Relaxed structures: amorphous SiO2/HfO2 with an oxide layer of 75% Sm and 25% Dy

Each slab has the added oxide between SiO2 below and HfO2 above. Learned potentials melted, quenched and relaxed it. DFT then relaxed only its middle, for up to 12 steps.

A slab (Dy2Hf24O108Si24Sm6), relaxed in r2SCAN:
164
Lattice="10.5 0 0 0 10.5 0 0 0 29" pbc="T T F"
O 4.413 2.258 5.122
O 3.94 5.146 5.172
O 2.058 3.404 5.311
O 4.41 7.723 5.427
O 5.436 10.142 5.514
O 2.868 0.084 5.583
O 1.858 6.798 5.582
O 9.622 7.086 5.63
Si 3.628 3.621 5.656
O 0.536 1.276 5.82
O 7.02 7.79 5.788
Si 4.308 0.776 5.871
Si 3.434 6.524 5.908
O 0.703 9.109 6.001
Si 5.616 8.594 6.077
Si 0.883 2.815 6.24
O 10.113 3.799 6.152
O 7.891 5.193 6.261
Si 0.564 7.515 6.258
Si 1.424 10.497 6.319
Si 8.194 6.815 6.382
Si 8.693 3.921 6.925
O 8.135 2.381 6.973
O 3.928 3.719 7.245
O 4.317 1.161 7.463
O 3.536 6.479 7.518
O 5.439 8.671 7.694
O 1.507 2.741 7.757
O 1.609 0.13 7.941
O 0.491 7.145 7.855
O 6.822 0.281 7.991
O 8.406 7.182 7.962
Si 4.563 2.6 8.2
Si 7.302 1.797 8.257
O 6.127 2.892 8.297
O 8.848 4.271 8.486
Si 1.221 1.483 8.744
Si 6.03 9.64 8.845
Si 9.74 7.282 8.901
Si 3.122 6.15 9.054
O 10.21 1.286 9.313
O 2.484 4.683 9.374
O 4.177 2.746 9.732
O 7.886 1.86 9.787
O 9.926 8.608 9.781
O 7.052 8.836 9.817
O 4.907 10.277 9.849
Si 8.964 4.735 9.994
O 9.796 6.09 9.972
O 2.21 7.202 9.982
O 1.867 2.046 10.128
O 4.42 6.448 10.052
Si 2.802 3.36 10.285
Si 9.338 1.972 10.52
O 7.528 4.972 10.663
O 9.749 3.559 10.765
Si 3.403 7.225 11.129
Si 7.112 8.621 11.42
Si 10.195 8.618 11.39
Si 4.67 10.036 11.45
O 3.753 8.703 11.612
O 2.91 3.751 11.832
O 6.528 7.165 11.8
O 0.501 9.923 11.828
Si 6.731 5.562 11.932
O 5.371 4.717 11.996
O 8.603 8.793 12.024
O 9.297 1.539 12.078
O 6.135 9.709 12.108
O 0.163 7.318 12.18
O 4.034 0.673 12.365
O 3.285 6.292 12.471
Si 3.899 4.736 12.663
O 7.582 5.359 13.292
Hf 10.391 0.37 13.498
Dy 8.551 3.272 13.949
Sm 9.406 7.153 13.958
O 3.921 4.431 14.198
Hf 3.498 0.462 14.27
O 1.606 0.835 14.335
O 10 9.299 14.618
O 9.097 1.355 14.728
O 9.267 4.972 15.097
O 3.665 9.135 15.061
O 0.732 6.889 15.215
O 6.847 3.27 15.268
Sm 2.863 6.073 15.269
O 4.125 1.907 15.376
O 7.37 8.014 15.564
O 6.111 0.032 15.699
Sm 6.911 5.529 15.748
O 5.027 6.667 15.793
Hf 5.419 8.574 16.04
O 1.529 4.47 16.123
Sm 8.486 10.15 16.165
Hf 5.938 1.881 16.361
Sm 1.402 8.908 16.542
Hf 10.437 5.61 16.694
Sm 2.554 2.68 17.042
O 2.749 7.117 17.331
O 2.5 0.328 17.439
O 10.258 10.228 17.407
O 7.55 1.436 17.548
O 8.291 5.575 17.5
O 10.414 7.457 17.569
O 4.639 1.982 17.957
O 4.534 4.795 18.024
O 5.011 8.584 17.989
O 0.66 2.314 18.236
O 0.683 5.217 18.57
Hf 4.192 6.61 18.679
Hf 0.767 0.368 18.996
Dy 4.074 10.431 19.024
O 1.569 9.008 19.079
O 6.624 3.738 19.275
Hf 7.848 2.077 19.438
O 2.717 3.548 19.364
Hf 7.856 5.414 19.412
Hf 0.805 7.169 19.363
Hf 4.675 3.227 19.553
O 9.126 3.72 19.617
Hf 0.719 3.603 19.698
O 6.047 6.313 19.828
O 2.506 0.968 20.019
O 9.526 0.985 19.957
O 5.938 1.263 19.967
O 2.655 6.441 19.968
O 9.473 6.506 20.036
O 0.784 2.495 21.59
O 4.286 2.493 21.588
O 7.786 2.493 21.588
O 0.785 7.746 21.598
O 4.284 7.744 21.593
O 7.79 7.742 21.596
O 0.787 5.22 21.79
O 4.286 5.219 21.789
O 7.789 5.218 21.788
O 0.787 10.468 21.787
O 4.288 10.467 21.785
O 7.791 10.466 21.788
Hf 2.538 1.082 22.073
Hf 6.04 1.081 22.072
Hf 9.539 1.082 22.075
Hf 2.537 6.334 22.081
Hf 6.038 6.331 22.079
Hf 9.537 6.334 22.082
Hf 0.786 3.746 23.176
Hf 4.287 3.744 23.174
Hf 7.787 3.744 23.174
Hf 0.787 8.998 23.18
Hf 4.288 8.997 23.177
Hf 7.79 8.996 23.179
O 2.539 2.451 23.544
O 6.037 2.452 23.542
O 9.534 2.45 23.547
O 6.035 7.703 23.547
O 2.536 4.892 23.604
O 6.037 4.892 23.602
O 9.537 4.891 23.604
O 2.543 7.702 23.553
O 9.535 7.701 23.556
O 2.537 10.144 23.6
O 6.039 10.144 23.599
O 9.54 10.143 23.603

A slab (Dy2Hf24O108Si24Sm6), relaxed in r2SCAN:
164
Lattice="10.5 0 0 0 10.5 0 0 0 30" pbc="T T F"
O 0.461 9.756 5.483
O 0.655 1.933 5.588
O 9.621 7.134 5.678
O 3.019 0.403 5.915
O 9.746 4.379 5.982
Si 1.363 0.512 6.092
Si 9.87 8.713 6.176
O 8.379 9.39 6.166
Si 10.28 2.947 6.573
Si 9.252 5.818 6.626
O 5.738 10.232 6.595
O 7.651 5.815 7.031
O 3.642 8.702 7.033
Si 4.124 10.233 6.973
O 8.962 2.128 7.111
O 4.944 6.432 7.109
Si 7.14 9.61 7.223
O 2.16 6.698 7.572
O 0.056 8.493 7.629
O 1.25 0.537 7.708
Si 3.674 7.267 7.744
Si 6.43 6.566 7.823
O 0.745 3.134 7.888
O 6.796 8.162 7.887
O 10.139 5.967 7.982
Si 0.728 7.141 8.224
O 7.773 0.113 8.336
O 4.055 0.388 8.466
Si 8.644 1.46 8.563
Si 0.999 1.764 8.745
O 6.143 5.999 9.345
O 3.961 7.389 9.339
O 10.058 1.319 9.384
O 7.776 2.441 9.59
O 2.259 1.851 9.733
O 0.765 7.382 9.804
Si 3.325 0.619 9.904
Si 4.997 6.562 10.301
O 8.586 7.811 10.504
O 2.506 9.897 10.615
O 6.651 9.688 10.722
O 4.578 0.978 10.836
Si 10.184 7.643 10.998
O 4.285 5.356 11.057
Si 7.514 2.752 11.179
Si 7.305 8.344 11.335
O 5.907 7.408 11.423
O 6.5 3.99 11.459
Si 5.761 0.237 11.623
O 0.101 9.12 11.583
O 6.889 1.393 11.876
Si 1.536 9.803 11.946
O 10.279 6.414 11.983
O 8.815 2.913 12.127
Si 5.088 4.425 12.2
O 1.265 0.826 12.431
O 4.203 3.218 12.722
O 7.826 8.603 12.865
O 5.326 10.046 12.99
Sm 9.803 4.67 13.147
O 2.212 8.891 13.099
O 1.154 3.448 13.312
O 5.112 5.453 13.465
Sm 8.368 0.876 13.698
Si 1.297 1.858 13.707
Sm 4.982 7.715 13.807
Sm 3.152 4.319 14.387
O 8.823 6.651 14.433
O 2.664 1.828 14.528
Si 8.108 8.153 14.488
O 10.474 1.402 14.591
O 2.747 6.829 14.617
Si 2.343 8.415 14.714
O 6.749 1.608 14.776
Sm 4.588 0.762 15.002
O 8.93 9.462 15.02
O 6.659 8.004 15.113
O 3.738 9.139 15.14
O 7.386 4.549 15.411
O 9.915 4.513 15.517
O 1.123 8.962 15.611
Si 8.589 5.54 15.716
O 4.469 3.421 16.127
Hf 10.441 10.429 16.334
Dy 6.752 2.81 16.601
O 1.998 4.001 16.725
O 9.022 1.636 16.849
O 1.306 1.273 16.937
Hf 0.078 3.106 17.001
O 8.595 6.47 16.975
O 5.318 1.078 17.053
Si 3.449 3.591 17.367
O 10.2 4.622 18.284
O 3.882 4.849 18.298
O 10.335 10.08 18.321
O 3.313 2.436 18.534
O 6.827 4.82 18.597
Sm 1.753 6.171 18.636
O 7.05 2.205 18.765
O 10.345 7.311 18.834
O 3.673 7.438 18.779
O 7.073 10.174 18.809
O 3.482 10.309 18.838
O 0.015 2.128 18.895
O 6.915 7.388 18.913
Hf 5.337 0.733 19.011
Hf 1.741 0.862 19.019
Hf 8.604 6.144 18.954
Hf 8.714 0.902 19.104
Hf 5.297 6.163 19.199
O 1.933 4.674 20.225
Hf 6.97 3.543 20.317
Hf 10.46 8.612 20.34
Hf 3.453 8.754 20.311
Hf 3.501 3.487 20.42
Dy 10.471 3.66 20.386
Hf 7.043 8.779 20.369
O 1.575 9.863 20.356
O 8.576 4.744 20.472
O 5.254 9.794 20.531
O 8.86 9.909 20.511
O 5.187 4.664 20.605
O 1.932 2.036 20.742
O 5.181 2.077 20.654
O 1.748 7.387 20.749
O 8.62 2.095 20.776
O 8.7 7.368 20.795
O 5.214 7.323 20.856
O 3.475 3.218 22.466
O 6.977 3.219 22.466
O 10.478 3.217 22.469
O 3.479 8.469 22.464
O 6.981 8.47 22.463
O 10.481 8.47 22.462
O 3.478 0.691 22.659
O 6.98 0.694 22.66
O 10.478 0.69 22.662
O 3.479 5.942 22.662
O 6.976 5.941 22.661
O 10.475 5.942 22.663
Hf 5.229 1.806 22.948
Hf 1.727 7.055 22.946
Hf 5.228 7.057 22.947
Hf 8.726 7.056 22.949
Hf 1.727 1.805 22.95
Hf 8.729 1.807 22.951
Hf 3.478 9.72 24.048
Hf 6.979 9.72 24.048
Hf 10.478 9.717 24.05
Hf 3.477 4.469 24.051
Hf 6.975 4.469 24.051
Hf 10.476 4.469 24.052
O 1.728 3.174 24.423
O 5.227 3.173 24.421
O 8.729 3.175 24.423
O 1.727 8.424 24.417
O 5.23 8.425 24.419
O 8.728 8.424 24.419
O 1.728 0.365 24.476
O 5.227 0.365 24.473
O 8.727 0.366 24.478
O 1.727 5.615 24.474
O 5.227 5.615 24.475
O 8.724 5.615 24.477

A slab (Dy2Hf24O108Si24Sm6), relaxed in r2SCAN:
164
Lattice="10.5 0 0 0 10.5 0 0 0 29" pbc="T T F"
O 3.448 8.718 5.014
O 6.03 9.548 5.143
O 0.634 7.739 5.168
O 8.596 8.468 5.502
O 4.009 0.845 5.61
Si 2.166 7.961 5.739
Si 4.506 9.771 5.725
O 7.993 0.663 5.775
O 9.42 3.087 5.893
Si 7.485 9.611 5.916
O 9.349 5.873 5.985
O 2.666 6.396 5.966
O 3.148 3.468 6.077
Si 9.773 7.464 6.058
O 10.472 0.589 6.159
Si 9.185 1.55 6.453
Si 3.411 1.947 6.672
Si 9.834 4.478 6.699
Si 2.521 4.906 6.674
O 0.948 4.583 6.848
O 1.863 9.152 6.854
Si 1.078 0.036 7.215
O 2.069 1.305 7.331
O 4.611 9.432 7.322
O 7.209 9.273 7.479
O 10.144 7.732 7.635
O 4.399 2.02 7.97
O 3.348 5.159 8.031
O 8.902 1.745 8.053
O 9.188 4.302 8.187
Si 5.838 8.989 8.277
O 0.243 10.16 8.555
O 5.655 7.423 8.665
Si 0.017 8.583 9.019
Si 4.647 1.108 9.359
O 5.491 10.156 9.399
O 1.48 8.088 9.538
Si 9.363 2.155 9.596
Si 3.251 4.884 9.608
Si 8.789 4.949 9.578
O 7.279 5.522 9.567
O 2.725 3.389 9.825
Si 5.937 6.339 9.87
O 0.464 1.905 9.956
O 3.147 0.93 10.063
O 4.76 5.241 10.104
O 9.822 6.011 10.062
O 5.654 1.981 10.282
O 9.511 8.652 10.285
O 8.956 3.545 10.375
O 2.189 5.753 10.428
O 8.285 1.294 10.522
Si 2.034 2.09 10.47
Si 2.073 7.325 10.831
O 3.613 7.769 11.079
Si 6.888 1.887 11.342
O 6.076 7.141 11.298
Sm 8.987 10.043 11.981
O 1.953 2.279 12.082
Sm 9.719 6.687 12.083
O 6.833 3.245 12.179
Si 4.708 7.359 12.193
O 1.204 7.493 12.161
O 6.889 0.58 12.352
O 8.454 8.235 13.112
O 4.299 1.96 13.205
O 4.53 6.104 13.216
O 4.682 8.58 13.267
Si 2.742 2.342 13.514
O 10.338 0.009 13.605
Sm 5.417 3.996 13.718
Sm 5.369 0.096 13.847
O 10.328 2.616 14.141
O 9.186 5.546 14.052
O 2.924 3.75 14.304
O 2.013 1.274 14.531
Si 0.351 1.132 14.6
O 7.426 2.893 14.927
Hf 9.179 3.886 15.059
Sm 8.449 7.423 15.124
Dy 4.498 7.44 15.182
O 6.386 6.19 15.335
O 6.195 8.988 15.442
O 5.19 1.079 15.867
O 10.364 0.887 16.14
O 5.387 3.992 16.198
O 2.753 6.397 16.18
O 3.186 9.16 16.34
Sm 2.27 4.104 16.51
O 10.325 7.635 16.525
Hf 6.583 2.211 16.632
O 10.454 4.127 16.605
O 7.708 0.343 16.664
Si 6.37 5.224 16.651
Si 6.83 9.472 16.848
O 7.915 4.674 16.875
Hf 1.779 7.925 16.954
O 7.879 8.273 17.177
Dy 3.875 0.542 17.582
O 2.494 2.209 17.712
Hf 9.496 0.7 17.914
O 5.827 5.997 17.943
O 5.757 9.612 18.062
O 0.372 9.54 18.192
O 5.376 2.214 18.286
O 8.025 2.276 18.286
O 10.489 2.352 18.54
Hf 9.389 4.087 18.498
Hf 9.411 7.961 18.546
O 10.126 6.009 18.627
O 2.148 7.603 18.889
O 2.24 4.45 18.984
O 8.466 9.881 19.161
O 2.8 0.477 19.594
Hf 1.675 2.396 19.564
O 7.774 4.405 19.68
O 7.832 7.431 19.71
Hf 6.508 2.617 19.843
Hf 1.228 5.911 19.867
Hf 6.411 5.973 19.87
Hf 6.666 9.309 19.924
Hf 1.441 9.572 19.954
O 0.129 4.167 20.344
O 0.315 0.668 20.358
O 5.904 0.676 20.389
O 5.355 4.194 20.391
O 5.39 7.727 20.387
O 0.136 7.842 20.385
O 6.665 2.449 22.011
O 1.415 2.459 22.009
O 1.418 5.947 22.004
O 6.667 5.951 22.007
O 6.668 9.445 22.01
O 1.417 9.45 22.009
O 4.14 2.449 22.203
O 9.388 2.454 22.201
O 4.142 5.949 22.2
O 9.391 5.951 22.197
O 4.142 9.448 22.201
O 9.393 9.454 22.203
Hf 0.006 0.704 22.493
Hf 5.256 0.698 22.494
Hf 0.009 4.202 22.491
Hf 5.257 4.2 22.493
Hf 0.009 7.7 22.488
Hf 5.26 7.698 22.494
Hf 2.672 2.45 23.592
Hf 7.922 2.451 23.593
Hf 2.673 5.948 23.589
Hf 7.925 5.949 23.591
Hf 2.673 9.447 23.591
Hf 7.923 9.449 23.592
O 1.379 0.706 23.963
O 3.819 0.697 24.016
O 6.629 0.699 23.963
O 9.07 0.702 24.019
O 1.38 4.206 23.966
O 3.822 4.199 24.017
O 6.631 4.203 23.963
O 9.073 4.201 24.016
O 1.381 7.699 23.96
O 3.822 7.698 24.017
O 6.632 7.7 23.967
O 9.073 7.699 24.013

A slab (Dy2Hf24O108Si24Sm6), relaxed in r2SCAN:
164
Lattice="10.5 0 0 0 10.5 0 0 0 29" pbc="T T F"
O 6.463 9.793 5.15
O 0.962 0.732 5.203
O 8.982 10.395 5.21
O 3.79 0.089 5.431
O 8.366 7.775 5.388
O 9.45 2.54 5.451
O 7.145 3.904 5.53
Si 7.912 9.303 5.729
Si 9.97 1.032 5.811
O 9.337 5.275 5.76
O 4.889 5.607 5.834
O 4.597 8.189 5.878
Si 5.062 9.721 5.988
Si 2.286 0.317 6.067
O 4.737 3.018 6.074
Si 8.681 3.822 6.098
Si 5.747 4.28 6.265
Si 9.066 6.73 6.442
Si 4.341 6.861 6.739
O 0.046 7.358 6.772
O 1.889 9.407 6.779
O 2.49 1.681 6.941
O 2.732 6.909 7.084
Si 3.699 2.698 7.263
Si 1.471 7.931 7.336
O 9.979 0.842 7.427
O 7.829 9.237 7.362
O 5.452 10.163 7.527
O 8.748 3.639 7.718
O 8.011 6.479 7.702
O 3.157 4.156 7.804
O 6.177 4.528 7.816
O 5.326 6.929 8.048
O 0.675 4.201 8.442
Si 6.609 5.971 8.423
Si 6.807 9.943 8.417
O 4.516 2.015 8.482
O 7.684 0.742 8.908
Si 9.328 0.961 8.915
O 1.387 8.087 8.925
Si 9.7 3.839 9.011
Si 2.129 4.01 9.107
O 9.67 2.345 9.654
O 2.355 2.525 9.764
O 6.523 9.076 9.757
Si 3.75 1.695 9.859
O 6.649 5.97 10.025
O 9.99 10.413 9.969
O 9.279 4.852 10.146
O 3.492 0.189 10.254
O 2.313 4.921 10.434
Dy 2.523 8.787 10.496
O 4.848 2.408 10.867
Si 7.034 9.284 11.264
O 8.591 8.985 11.532
Si 9.92 9.963 11.527
Sm 7.763 5.079 11.619
O 3.068 6.991 11.598
O 6.557 0.335 11.73
Si 5.982 1.919 11.841
Si 2.388 5.549 11.921
O 0.857 9.279 11.866
O 7.269 2.857 12.002
O 6.215 8.477 12.382
O 0.866 5.728 12.556
O 3.673 9.372 12.707
O 9.728 0.503 12.773
O 3.324 5.002 13.147
Sm 4.643 6.948 13.207
O 5.256 1.683 13.274
O 1.781 2.081 13.415
O 9.295 4.273 13.367
Hf 5.325 10.095 13.519
Dy 1.934 10.456 13.453
O 6.511 5.604 13.722
Sm 8.565 2.166 13.803
Si 0.015 5.205 13.81
Si 1.415 2.714 14.822
O 0.963 4.337 14.839
O 10.031 6.453 14.759
O 3.884 0.194 14.937
O 6.918 0.261 14.885
O 3.138 7.286 14.87
O 5.404 8.523 14.99
O 7.06 3.355 15.156
Si 6.656 4.934 15.189
O 0.076 1.873 15.37
Sm 4.915 2.285 15.427
O 1.55 9.553 15.517
O 2.744 2.909 15.735
O 8.573 8.433 15.697
O 5.144 4.847 15.908
Sm 2.926 5.318 15.866
Si 9.025 6.881 15.958
Hf 3.443 8.887 15.97
O 7.777 5.837 16.053
Sm 10.128 10.329 16.22
Hf 6.785 9.313 16.272
O 5.021 9.816 17.216
O 7.994 0.173 17.351
O 9.864 7.047 17.381
O 3.109 7.439 17.485
O 5.191 2.18 17.714
O 2.917 4.205 18.128
O 6.818 7.873 18.095
O 2.826 0.297 18.388
O 10.201 4.024 18.409
O 10.37 0.199 18.453
Hf 4.751 0.531 18.758
O 6.668 4.325 18.754
Hf 4.76 3.813 18.917
Hf 8.473 0.338 19.218
Hf 10.241 7.357 19.269
Hf 1.39 4.006 19.377
Hf 8.46 4.061 19.384
Hf 2.972 7.34 19.409
O 6.517 10.233 19.548
O 1.291 6.075 19.608
O 1.292 8.668 19.615
Hf 1.445 0.303 19.676
Hf 6.516 8.282 19.852
O 4.367 8.872 19.942
O 8.902 8.932 19.945
O 4.286 2.232 20.037
O 8.788 2.17 19.962
O 4.176 5.744 19.959
O 9.077 5.862 20.045
O 1.175 2.193 20.067
O 2.624 0.429 21.624
O 7.877 0.435 21.61
O 2.625 3.919 21.631
O 7.877 3.931 21.61
O 2.627 7.417 21.624
O 7.879 7.429 21.608
O 5.148 0.431 21.808
O 10.402 0.431 21.82
O 5.15 3.929 21.814
O 10.403 3.929 21.823
O 5.151 7.427 21.804
O 10.405 7.432 21.815
Hf 4.03 2.179 22.11
Hf 9.286 2.181 22.102
Hf 4.032 5.677 22.109
Hf 9.288 5.681 22.098
Hf 4.034 9.177 22.101
Hf 9.289 9.181 22.099
Hf 1.37 0.427 23.211
Hf 6.618 0.432 23.193
Hf 1.368 3.926 23.215
Hf 6.621 3.932 23.195
Hf 1.369 7.426 23.209
Hf 6.621 7.431 23.19
O 0.217 2.178 23.639
O 2.661 2.171 23.588
O 5.469 2.181 23.629
O 7.908 2.185 23.567
O 0.217 5.681 23.635
O 2.66 5.676 23.583
O 5.47 5.684 23.629
O 7.909 5.685 23.562
O 0.218 9.179 23.637
O 2.661 9.172 23.572
O 5.47 9.181 23.623
O 7.908 9.182 23.56

A slab (Dy2Hf24O108Si24Sm6), relaxed in r2SCAN:
164
Lattice="10.5 0 0 0 10.5 0 0 0 30" pbc="T T F"
O 3.967 4.629 5.48
O 3.258 1.998 5.715
O 1.226 3.705 5.771
O 4.621 7.228 5.812
Si 2.859 3.557 6.074
O 6.643 5.344 6.143
Si 5.016 5.669 6.226
O 9.648 1.973 6.543
O 9.304 4.615 6.523
O 6.356 9.007 6.477
O 3.869 9.921 6.531
O 8.404 7.239 6.58
Si 4.815 8.59 6.746
O 8.76 9.915 6.704
Si 10.417 3.417 6.753
Si 8.084 5.656 6.907
Si 3.644 0.997 6.962
Si 7.81 8.662 7.109
Si 8.967 0.831 7.492
O 5.014 1.647 7.55
O 2.965 3.715 7.686
O 4.716 5.544 7.804
O 7.546 1.38 8.05
O 2.458 1.23 8.104
O 0.539 3.223 8.272
O 4.599 8.04 8.276
O 8.011 5.58 8.536
O 2.336 6.853 8.46
Si 2.073 2.758 8.638
Si 6.07 1.26 8.697
Si 3.93 6.607 8.702
O 7.625 8.585 8.742
O 9.85 0.458 8.786
O 5.637 10.237 9.066
O 10.43 6.488 9.26
O 0.984 8.976 9.351
Si 1.266 7.37 9.567
Si 6.38 9 9.79
Si 9.047 5.828 9.869
O 5.84 2.221 9.986
Si 0.104 10.149 9.958
O 2.254 3.172 10.156
O 4.162 6.249 10.233
O 5.24 8.326 10.739
O 0.925 0.732 10.821
O 8.372 7.062 10.755
O 9.444 4.662 10.882
O 2.066 7.255 10.995
O 7.271 9.443 11.125
O 9.775 9.384 11.122
Si 3.756 7.511 11.294
Si 5.633 2.884 11.415
Si 8.553 8.452 11.537
Si 2.588 3.374 11.681
O 6.583 4.136 11.71
O 4.184 3.48 11.816
O 3.355 9.055 12.005
Si 0.945 1.034 12.413
O 2.341 1.95 12.464
O 5.821 1.744 12.605
O 1.9 4.501 12.579
O 4.446 6.971 12.691
O 10.254 1.879 13.009
Sm 5.797 8.949 13.043
Sm 10.08 4.215 13.07
O 8.405 8.271 13.119
O 8.102 5.542 13.223
Si 6.901 4.501 13.264
O 1.327 10.234 13.337
Si 2.685 9.312 13.469
O 7.721 3.102 13.788
O 7.446 0.254 13.9
Si 6.847 1.727 13.93
Sm 3.316 5.751 14.131
O 5.663 4.803 14.234
O 3.945 10.1 14.164
Sm 3.779 2.033 14.306
O 2.193 7.999 14.318
O 10.393 6.286 14.501
Hf 8.467 6.842 14.724
O 6.561 7.81 14.895
O 5.867 1.899 15.219
O 3.568 3.919 15.445
Dy 8.99 10.387 15.361
O 10.493 3.673 15.502
O 2.275 1.468 15.724
O 9.452 8.329 15.74
Hf 0.783 7.582 15.856
O 8 5.248 16.029
O 4.391 6.783 16.144
O 8.42 1.694 16.33
O 1.972 5.996 16.304
Hf 8.988 3.535 16.715
Sm 5.773 4.84 16.68
Hf 5.965 8.346 16.687
O 7.38 9.752 16.779
Sm 1.812 3.443 16.915
O 1.5 9.228 16.886
O 4.73 9.86 16.893
Hf 2.908 0.238 17.14
Dy 6.293 1.102 17.231
Si 3.248 6.36 17.23
O 6.914 3.215 17.916
O 6.505 6.869 17.904
O 4.27 1.641 17.982
O 3.718 5.004 17.985
O 10.199 3.31 18.248
O 0.155 7.22 18.176
O 1.777 1.621 18.274
O 3.092 7.394 18.433
Hf 1.168 8.921 18.952
O 2.859 10.09 19.243
O 10.377 10.384 19.208
Hf 10.485 1.779 19.679
O 8.306 5.112 19.724
Hf 3.369 1.468 19.84
O 1.668 5.246 19.846
Hf 6.93 3.519 19.919
O 5.567 5.067 19.882
Hf 10.39 6.146 19.93
Hf 6.94 6.7 19.919
Hf 3.57 6.066 19.99
O 5.196 2.391 20.375
O 8.626 2.421 20.364
O 5.099 7.524 20.42
O 8.723 7.568 20.394
O 1.719 2.42 20.503
O 1.424 7.687 20.476
O 3.412 1.13 22.061
O 6.909 1.132 22.06
O 10.407 1.13 22.057
O 3.411 6.38 22.06
O 6.905 6.381 22.062
O 10.41 6.379 22.057
O 3.413 3.657 22.253
O 6.906 3.658 22.254
O 10.411 3.655 22.252
O 3.412 8.907 22.253
O 6.908 8.909 22.252
O 10.41 8.907 22.252
Hf 1.662 2.542 22.54
Hf 5.159 2.54 22.544
Hf 8.659 2.542 22.541
Hf 1.66 7.793 22.539
Hf 5.16 7.79 22.542
Hf 8.659 7.793 22.541
Hf 3.412 5.127 23.643
Hf 6.909 5.126 23.645
Hf 10.411 5.127 23.64
Hf 3.412 10.376 23.644
Hf 6.91 10.378 23.644
Hf 10.411 10.38 23.641
O 1.656 1.173 24.014
O 5.164 1.171 24.02
O 8.662 1.171 24.016
O 1.657 6.421 24.01
O 5.16 6.42 24.018
O 8.662 6.418 24.011
O 1.663 3.979 24.067
O 5.158 3.977 24.075
O 8.659 3.977 24.067
O 1.662 9.231 24.065
O 5.161 9.228 24.071
O 8.659 9.229 24.067

A slab (Dy2Hf24O108Si24Sm6), relaxed in r2SCAN:
164
Lattice="10.5 0 0 0 10.5 0 0 0 29" pbc="T T F"
O 2.502 4.258 5.075
O 5.231 5.897 5.298
O 10.445 3.09 5.494
Si 3.899 4.96 5.725
O 7.493 2.953 5.919
O 7.966 6.501 5.954
Si 1.437 3.488 6.089
O 4.702 3.563 6.053
Si 9.06 3.06 6.434
Si 6.396 6.218 6.442
O 0.376 6.528 6.467
O 3.147 6.063 6.698
O 2.119 2.193 6.753
Si 6.14 3.351 6.802
Si 9.309 6.097 6.837
O 9.16 4.525 7.079
O 5.918 7.503 7.297
O 1.319 4.409 7.448
O 6.425 4.864 7.379
Si 1.668 5.991 7.388
O 9.197 1.808 7.468
O 5.834 2.175 7.871
O 5.696 10.062 8.036
O 3.481 0.656 8.117
Si 2.323 1.757 8.305
O 9.209 6.753 8.286
Si 5.029 0.92 8.536
Si 6.169 8.598 8.457
O 7.749 8.847 8.648
O 0.892 1.212 8.827
O 1.892 6.64 8.868
Si 9.854 1.72 8.95
Si 8.669 7.766 9.407
O 9.746 3.197 9.539
O 2.856 2.642 9.588
O 5.407 8.129 9.782
O 9.174 0.684 10.014
O 5.01 1.261 10.132
O 9.692 8.597 10.314
Si 1.81 6.172 10.427
O 7.744 6.889 10.377
O 0.463 5.299 10.456
Si 3.718 1.995 10.834
Si 9.98 4.107 10.83
O 3.189 5.394 10.82
O 5.881 5.069 10.85
O 3.439 9.263 10.877
Si 9.794 10.048 11.046
Si 4.961 8.778 11.2
O 0.885 10.259 11.204
O 8.513 4.601 11.293
Si 7.327 5.672 11.301
O 1.561 7.36 11.486
Si 4.454 4.772 11.591
O 4.323 3.181 11.717
O 5.944 9.845 11.834
Si 2.353 10.019 11.792
O 2.97 1.031 11.89
O 0.193 3.277 12.003
O 4.844 7.564 12.272
O 9.092 10.212 12.498
Sm 7.063 0.98 12.77
O 7.111 6.226 12.826
Si 1.544 7.528 13.118
O 4.677 5.239 13.154
O 2.144 9.145 13.184
O 8.511 2.612 13.325
Si 5.6 6.611 13.315
Si 10.098 2.851 13.444
O 2.025 6.155 13.777
O 0.11 7.782 13.878
O 0.471 1.617 14.011
O 6.227 1.852 14.561
O 10.209 4.008 14.607
Sm 10.472 9.975 14.558
O 5.597 6.979 14.846
O 2.993 3.086 15.066
Dy 3.571 5.419 15.326
Dy 0.152 6.079 15.422
Sm 7.703 3.302 15.53
O 3.041 7.656 15.606
O 8.796 9.298 15.876
Sm 4.542 2.065 16.021
Sm 1.028 2.697 16.04
O 9.035 1.561 16.094
Sm 7.309 7.604 16.149
O 8.626 5.584 16.161
O 4.755 9.862 16.171
O 1.998 10.059 16.157
O 5.405 4.292 16.258
O 1.688 4.95 16.347
Si 3.326 9.058 16.263
Hf 8.825 0.189 17.504
O 6.821 1.044 17.717
O 0.38 1.23 17.779
O 3.633 6.105 17.936
O 0.07 6.405 17.882
O 3.574 0.944 17.997
O 3.476 3.582 18.048
O 7.279 3.696 17.985
O 0.022 3.809 18.023
O 6.954 6.293 17.99
O 3.406 8.862 17.972
O 6.996 8.956 17.972
O 10.435 9.264 18.118
Hf 5.328 4.935 18.273
Hf 8.839 5.115 18.291
Hf 5.331 10.238 18.299
Hf 1.81 5.088 18.393
Hf 1.721 10.302 18.372
O 8.83 1.234 19.366
Hf 7.105 2.325 19.499
Hf 0.046 2.4 19.542
Hf 10.456 7.797 19.524
Hf 3.552 2.302 19.592
Hf 3.575 7.516 19.574
Hf 7.064 7.668 19.608
O 8.792 6.475 19.737
O 1.787 1.23 19.849
O 5.351 1.194 19.769
O 1.795 6.541 19.77
O 5.293 6.451 19.817
O 5.349 3.716 19.921
O 5.241 8.998 19.95
O 8.823 3.74 20.01
O 1.767 3.765 20
O 1.784 9.023 19.995
O 8.732 8.922 20.078
O 0.036 2.59 21.671
O 3.533 2.59 21.671
O 7.035 2.592 21.67
O 0.037 7.84 21.672
O 3.534 7.84 21.674
O 7.038 7.841 21.673
O 0.041 5.117 21.867
O 3.54 5.116 21.867
O 7.041 5.119 21.864
O 0.04 10.366 21.866
O 3.539 10.366 21.867
O 7.04 10.367 21.864
Hf 1.79 4.002 22.157
Hf 5.29 4.003 22.154
Hf 8.79 4.004 22.154
Hf 1.789 9.252 22.158
Hf 5.289 9.254 22.156
Hf 8.789 9.253 22.157
Hf 0.04 1.339 23.255
Hf 3.54 1.339 23.255
Hf 7.041 1.34 23.253
Hf 0.042 6.588 23.257
Hf 3.542 6.587 23.257
Hf 7.041 6.588 23.256
O 1.786 2.632 23.63
O 5.287 2.633 23.626
O 8.787 2.633 23.626
O 1.787 7.882 23.632
O 5.287 7.883 23.628
O 8.79 7.883 23.63
O 1.79 0.191 23.681
O 5.292 0.192 23.68
O 8.79 0.191 23.68
O 1.793 5.44 23.682
O 5.293 5.441 23.68
O 8.791 5.442 23.68
